Relaxed structures: amorphous Si84Sr16 oxynitride with 23% N

A learned potential made each cell by melting and quenching, and set its density. DFT then relaxed only the atoms.

A cell of the glass (N12O39Si26Sr5), relaxed in r2SCAN:
82
Lattice="10.4506 0 0 0 10.4506 0 0 0 10.4506" pbc="T T T"
Si 2.397 6.671 0.105
O 2.234 8.259 0.31
O 3.91 2.31 0.535
N 3.973 6.247 0.476
O 9.383 0.009 0.614
O 2.169 0.205 0.705
O 8.234 4.173 0.738
Si 5.523 1.851 0.834
Si 8.369 5.802 0.832
O 6.805 6.329 0.888
O 1.414 5.827 1.28
Si 5.291 6.741 1.43
N 4.912 0.381 1.514
Si 3.293 1.004 1.546
O 5.679 8.359 1.762
Sr 3.26 4.24 1.881
Si 9.086 0.301 2.219
O 9.268 5.867 2.249
O 6.136 2.635 2.267
O 8.967 1.931 2.483
Si 0.389 5.759 2.549
N 7.38 0.101 2.578
Si 5.756 9.795 2.586
Si 7.388 1.826 2.949
O 5.102 6.098 2.891
N 2.828 1.747 2.973
O 10.112 10.057 3.307
O 0.748 4.437 3.483
O 0.874 6.95 3.563
N 5.19 9.668 4.142
O 3.202 4.901 4.164
Sr 5.621 4.469 4.437
O 7.309 2.428 4.473
Sr 3.78 7.496 4.495
Si 2.608 1.598 4.586
Si 1.805 4.489 4.779
Si 0.189 9.997 4.881
O 1.433 0.554 5.12
Si 0.414 7.033 5.13
O 9.241 6.994 5.177
O 2.011 2.967 5.397
O 0.867 8.581 5.399
O 3.984 1.273 5.578
Si 5.147 10.442 5.601
O 9.368 10.272 5.856
N 1.231 5.727 5.962
Si 7.364 2.171 6.09
O 4.755 5.989 6.053
N 6.756 0.581 6.359
O 6.417 3.416 6.62
O 7.467 5.832 6.611
Si 8.498 7.072 6.62
O 4.435 9.381 6.625
O 8.877 2.45 6.676
O 7.699 8.467 6.831
Si 8.112 10.041 6.897
Si 6.854 4.695 7.614
Si 4.276 5.845 7.553
O 9.739 6.98 7.648
O 3.011 4.739 7.734
Si 1.432 5.273 7.697
O 0.466 3.886 7.799
Sr 2.58 1.825 7.895
Si 9.414 3.239 8.046
O 3.742 7.297 8.048
Si 4.24 8.861 8.184
O 5.534 5.201 8.387
O 8.658 10.32 8.441
N 8.091 4.173 8.583
O 2.933 9.756 8.692
O 5.544 9.045 9.007
N 1.329 6.241 9.114
O 0.845 0.57 9.152
Si 10.309 7.197 9.21
O 0.345 8.757 9.342
Si 9.711 0.631 9.52
N 9.366 2.278 9.458
Si 1.739 9.602 9.878
Si 7.91 3.116 9.997
N 6.623 2.095 10.113
N 9.071 6.851 10.223
Sr 7.365 8.792 10.293

A cell of the glass (N12O39Si26Sr5), relaxed in r2SCAN:
82
Lattice="10.4506 0 0 0 10.4506 0 0 0 10.4506" pbc="T T T"
Si 1.316 6.431 0.071
Si 9.041 7.556 0.228
O 6.37 5.034 0.263
N 8.881 3.876 0.551
N 3.848 0.643 0.747
O 1.34 4.941 0.654
Si 5.577 1.235 0.769
O 4.044 3.915 0.92
O 9.739 8.876 0.982
Si 0.952 9.192 1.04
O 6.513 10.437 0.961
Si 7.755 4.919 1.106
O 8.297 6.53 1.318
N 1.661 7.632 1.329
Sr 0.386 3.352 2.126
O 1.492 10.41 2.052
N 5.732 2.242 2.22
Si 3.016 0.593 2.301
Si 4.284 3.175 2.351
O 2.902 2.275 2.59
O 7.412 4.43 2.673
Si 1.795 7.033 2.942
Si 7.134 2.812 3.145
N 8.598 1.998 3.284
Sr 6.367 9.846 3.323
O 3.314 6.527 3.43
O 4.553 4.248 3.514
N 0.75 5.854 3.527
N 3.871 10.374 3.567
O 1.409 8.396 3.823
Sr 8.831 6.257 3.946
Si 3.767 5.308 4.425
O 0.594 2.294 4.49
O 6.819 7.542 4.639
Si 9.406 1.869 4.739
O 6.492 2.748 4.692
Si 3.515 0.166 5.167
N 2.465 4.422 5.168
Si 1.139 5.6 5.177
O 9.329 0.346 5.381
Si 1.489 8.414 5.429
Si 1.862 2.818 5.458
O 7.248 5.042 5.46
O 3.007 1.687 5.565
O 4.798 5.969 5.577
Si 6.399 6.413 5.675
Si 7.25 3.469 5.926
O 1.997 6.927 5.88
O 2.445 9.607 5.907
N 8.855 2.904 6.03
N 10.227 5.293 6.031
O 0.056 8.637 6.133
O 4.857 10.23 6.064
Si 9.61 9.864 6.67
Si 10.046 3.875 6.834
O 1.041 2.991 6.875
O 6.883 6.749 7.224
O 8.266 9.128 7.194
O 6.483 3.312 7.347
Si 5.201 10.126 7.642
O 10.318 0.273 7.858
O 6.312 0.766 7.885
Sr 4.004 6.856 7.911
Si 7.352 8.099 8.027
O 5.844 8.712 8.085
O 9.833 4.006 8.449
Si 6.643 2.192 8.529
O 3.923 10.053 8.618
O 2.235 1.453 8.894
O 4.46 4.708 8.896
O 8.178 2.078 8.952
Si 0.727 0.756 9.131
Sr 2.152 3.969 9.054
O 2.23 6.5 9.223
O 7.943 7.88 9.509
Si 9.253 3.052 9.651
Si 3.003 0.251 9.778
N 5.667 2.425 9.891
O 0.018 1.949 9.999
O 10.25 6.802 9.976
N 1.454 9.903 9.995
Si 5.162 4.077 10.167

A cell of the glass (N12O39Si26Sr5), relaxed in r2SCAN:
82
Lattice="10.4506 0 0 0 10.4506 0 0 0 10.4506" pbc="T T T"
Si 8.671 5.19 0.315
O 6.067 8.577 0.481
N 5.457 3.282 0.57
Si 5.791 5.082 0.839
Si 1.168 0.895 0.919
O 7.602 1.459 0.898
N 10.054 0.378 0.997
N 10.168 4.859 1.108
O 1.27 2.605 1.221
Si 3.508 6.961 1.219
O 5.287 0.497 1.424
O 7.404 5.228 1.358
Si 6.144 1.966 1.527
O 1.918 6.554 1.455
N 4.516 5.7 1.739
Si 5.254 9.313 1.697
Si 8.897 1.12 1.911
N 3.702 8.569 1.883
O 2.28 0.406 2.016
Si 0.164 3.502 2.072
Si 0.63 5.902 2.15
O 9.419 2.573 2.547
Sr 3.488 3.159 2.645
Si 2.674 9.485 2.887
O 10.168 6.946 2.979
O 5.988 8.967 3.116
O 8.15 0.484 3.236
N 6.191 2.451 3.155
N 1.033 4.49 3.204
N 1.392 8.953 3.736
Si 7.02 1.317 4.104
O 3.752 9.994 4.072
Si 0.464 7.732 4.244
Si 5.241 9.469 4.475
O 2.95 2.228 4.733
O 6.05 0.318 4.948
Si 0.835 4.898 4.874
O 1.263 6.461 4.957
Sr 6.403 4.3 5.195
O 9.699 4.782 5.329
O 7.774 2.045 5.397
O 9.872 8.278 5.396
O 5.168 8.358 5.643
Sr 1.769 0.103 5.677
O 1.541 4.016 6.035
O 10.209 1.109 6.07
Si 2.827 2.939 6.148
O 4 4.166 6.249
O 7.531 7.457 6.235
Si 8.709 1.134 6.45
Si 8.722 8.53 6.479
O 8.119 10.03 6.537
Si 5.989 7.593 6.85
Si 9.467 4.717 6.933
O 5.439 6.026 6.894
O 7.852 4.5 7.153
N 2.568 1.826 7.405
Si 4.064 5.296 7.528
O 10.176 6.019 7.592
O 3.058 6.666 7.588
O 9.843 3.471 7.857
O 8.235 1.655 7.962
O 9.294 8.408 8.043
Si 7.956 3.274 8.345
N 5.986 8.323 8.331
O 2.897 9.525 8.277
O 6.308 3.047 8.448
Si 2.987 0.772 8.647
Si 10.073 7.149 8.743
Si 2.733 7.855 8.725
N 3.88 4.286 8.867
Sr 1.41 3.472 9.116
O 1.128 7.636 9.113
O 4.366 1.444 9.29
Si 4.941 3.045 9.332
Sr 7.61 10.088 9.364
Si 5.48 7.557 9.71
O 8.347 3.934 9.795
O 1.843 0.918 9.858
O 6.036 6.021 9.927
O 9.117 6.582 9.945
N 3.77 7.431 9.995

A cell of the glass (N12O39Si26Sr5), relaxed in r2SCAN:
82
Lattice="10.4506 0 0 0 10.4506 0 0 0 10.4506" pbc="T T T"
O 8.958 8.257 0.1
O 2.678 0.953 0.154
O 5.205 1.807 0.189
O 4.491 6.551 0.422
N 0.049 0.071 0.496
O 3.184 8.879 0.629
O 7.743 1.833 0.803
Si 2.735 7.328 0.841
Si 7.74 9.006 0.754
Sr 9.52 6.087 0.89
O 2.954 3.998 0.979
O 6.798 7.655 1.081
Si 8.946 2.848 1.207
Si 5.68 6.693 1.733
Si 9.845 0.258 2
Si 2.135 4.802 2.059
N 8.302 9.818 2.182
O 9.802 1.9 2.305
Sr 4.538 2.745 2.268
O 0.586 4.594 2.284
N 5.988 5.178 2.303
N 2.485 6.56 2.335
O 8.328 3.869 2.359
O 5.034 7.697 2.831
Si 7.108 4.459 3.282
O 8.963 7.378 3.455
N 10.373 9.968 3.535
O 2.922 4.499 3.575
Si 8.877 9.051 3.618
Si 2.729 6.095 3.992
O 6.381 3.151 4.096
O 2.629 10.062 4.143
Sr 10.194 3.793 4.287
O 8.053 5.212 4.378
Si 5.18 7.684 4.445
O 4.512 1.457 4.779
Si 1.091 9.862 4.76
O 1.35 5.942 4.899
O 3.81 6.882 4.897
Si 8.148 6.895 4.872
N 5.295 9.314 4.938
O 6.465 6.893 5.025
N 8.098 8.889 5.13
Si 3.952 10.352 5.082
Si 5.889 2.196 5.346
O 0.851 8.4 5.46
O 6.922 0.962 5.591
Si 6.789 9.761 5.752
Si 0.575 6.905 5.969
O 0.973 0.421 6.058
N 9.373 6.443 6.127
O 3.407 10.104 6.569
O 5.664 3.104 6.688
Si 2.198 0.563 7.211
O 2.723 2.031 7.322
O 7.533 4.755 7.325
O 1.256 6.764 7.445
O 6.607 9.503 7.362
Si 9.023 5.4 7.524
O 9.906 3.981 7.557
Si 6.507 3.713 7.978
O 3.516 6.039 8.494
Sr 10.162 8.581 8.718
N 1.795 10.158 8.719
O 6.93 2.372 8.796
Si 1.888 6.088 8.806
O 9.294 6.228 8.831
O 5.794 7.542 8.842
Si 5.967 9.204 8.817
O 1.444 4.535 8.969
O 5.608 4.742 8.982
O 4.481 9.834 9.006
O 0.714 2.106 9.083
Si 0.06 3.601 9.073
Sr 3.491 3.045 9.243
Si 4.929 6.235 9.238
Si 3.133 9.978 9.862
Si 1.097 0.807 9.962
N 6.895 10.044 10.023
Si 6.657 1.385 10.155
N 1.57 6.941 10.186
N 9.532 3.726 10.393

A cell of the glass (N10O38Si24Sr5), relaxed in r2SCAN:
77
Lattice="10.2402 0 0 0 10.2402 0 0 0 10.2402" pbc="T T T"
N 2.302 3.851 0.26
O 1.551 9.241 0.433
N 7.356 9.707 0.44
O 5.11 8.142 0.453
Si 4.141 6.876 0.709
Si 3.886 3.955 0.8
O 7.206 3.69 1.026
Sr 9.178 7.821 0.977
O 4.484 5.448 1.409
O 9.034 1.078 1.779
O 3.131 7.595 1.756
Si 7.639 0.367 1.896
Sr 0.149 3.004 1.934
Si 1.865 8.635 1.968
O 4.221 3.007 2.097
O 9.578 5.437 2.14
O 6.33 1.288 2.174
N 0.684 7.732 2.613
Sr 7.222 5.035 2.937
Si 5.2 2.082 2.963
O 7.673 9.47 3.133
O 2.411 9.678 3.142
Si 0.206 6.254 3.233
O 4.309 0.987 3.73
O 1.772 2.011 3.692
O 1.447 5.548 3.998
Si 2.713 0.802 4.058
O 5.896 3.058 4.116
O 9.521 3.328 4.369
O 9.202 6.584 4.37
Sr 3.128 7.283 4.356
Si 8.315 9.743 4.607
O 5.26 6.21 4.724
O 9.863 9.194 4.725
O 8.167 1.045 4.972
Sr 1.505 3.676 5.382
Si 9.352 7.794 5.436
Si 8.831 2.439 5.473
N 2.911 0.644 5.829
Si 6.025 2.978 5.762
N 7.819 8.556 5.803
O 7.57 3.231 6.135
O 5.586 1.503 6.231
O 5.151 9.092 6.152
Si 5.192 5.813 6.263
O 5.155 4.174 6.42
Si 4.516 0.321 6.489
O 0.229 7.313 6.516
O 9.943 2.09 6.663
O 3.624 6.252 6.783
Si 6.502 8.388 6.89
N 6.305 6.678 7.265
Si 2.509 1.125 7.496
O 2.303 2.776 7.743
O 3.946 0.553 8.027
O 8.883 5.88 7.984
Si 0.06 6.582 7.969
Si 10.099 1.532 8.21
N 1.4 5.485 8.234
Si 2.814 6.543 8.171
O 2.425 8.151 8.216
N 1.177 0.374 8.289
N 6.602 9.255 8.38
Si 7.316 5.957 8.548
O 8.848 0.637 8.611
O 6.973 4.394 8.693
Si 1.614 3.774 9.008
O 0.077 7.927 8.997
Si 1.327 9.049 9.05
O 0.174 2.896 9.097
Si 7.354 0.366 9.193
O 6.717 1.829 9.297
O 3.696 6.353 9.48
Si 6.517 3.364 9.88
O 4.893 3.512 9.867
N 7.295 6.905 9.915
Si 6.517 8.374 9.909

A cell of the glass (N12O39Si26Sr5), relaxed in r2SCAN:
82
Lattice="10.4506 0 0 0 10.4506 0 0 0 10.4506" pbc="T T T"
O 5.125 8.884 0.098
Sr 4.523 1.22 0.597
Si 2.186 3.623 0.844
Si 1.698 6.559 0.811
O 7.594 8.413 0.9
N 2.818 7.871 1.01
O 8.785 3.484 1.24
O 2.378 5.19 1.329
Si 7.241 4.489 1.403
O 0.374 6.679 1.688
O 2.122 10.413 1.683
O 0.093 1.641 2.025
N 7.605 5.922 2.02
N 2.641 2.559 2.079
O 6.318 3.407 2.302
Si 7.796 7.522 2.269
Si 2.593 8.985 2.315
Si 1.599 1.303 2.514
Si 9.411 2.586 2.676
O 5.697 0.951 2.947
O 9.209 8.013 3.006
O 3.947 9.39 3.144
Si 0.196 7.333 3.168
O 1.48 8.35 3.322
N 8.256 1.772 3.424
Si 6.718 2.223 3.399
O 6.806 8.215 3.421
O 10.208 3.724 3.589
Si 4.77 0.064 3.993
O 1.527 0.828 4.085
Sr 3.447 3.629 4.422
N 0.225 6.234 4.492
O 8.076 4.82 4.653
Si 9.692 4.795 4.701
O 4.01 1.163 4.831
O 6.253 2.803 4.919
Si 7.082 8.84 4.866
O 5.7 9.732 5.134
O 8.302 9.873 5.144
O 5.375 5.156 5.22
Si 6.721 4.345 5.454
Si 1.618 0.862 5.721
Si 0.99 5.97 6.038
O 7.177 7.705 6.047
O 2.471 5.347 6.117
O 0.072 0.513 6.209
O 2.107 2.295 6.233
N 10.23 4.686 6.398
Si 9.104 10.287 6.494
O 2.504 10.151 6.565
Sr 5.167 1.201 6.909
Sr 4.901 6.619 7.015
N 7.327 4.358 7.067
O 1.013 7.216 7.099
O 8.155 0.835 7.409
O 9.117 8.951 7.406
Si 8.919 4.89 7.526
Si 7.968 7.798 7.542
O 8.875 6.487 7.753
Sr 1.971 3.699 8.023
Si 2.638 9.888 8.191
O 5.066 4.311 8.276
Si 1.534 7.775 8.515
N 6.73 7.959 8.625
N 3.258 8.237 8.558
Si 6.938 3.882 8.721
O 1.129 9.365 8.709
O 3.506 0.614 8.832
O 6.649 2.227 8.827
Si 7.872 1.123 8.995
N 8.767 4.068 9.014
O 1.293 6.624 9.653
O 9.146 1.634 9.83
Si 4.795 4.7 9.842
O 7.063 10.416 9.783
O 4.325 6.263 9.928
Si 6.734 8.806 10.044
Si 3.94 7.855 10.13
Si 9.655 3.193 10.182
O 3.581 3.642 10.248
N 0.844 3.435 10.294
N 6.394 4.408 10.33
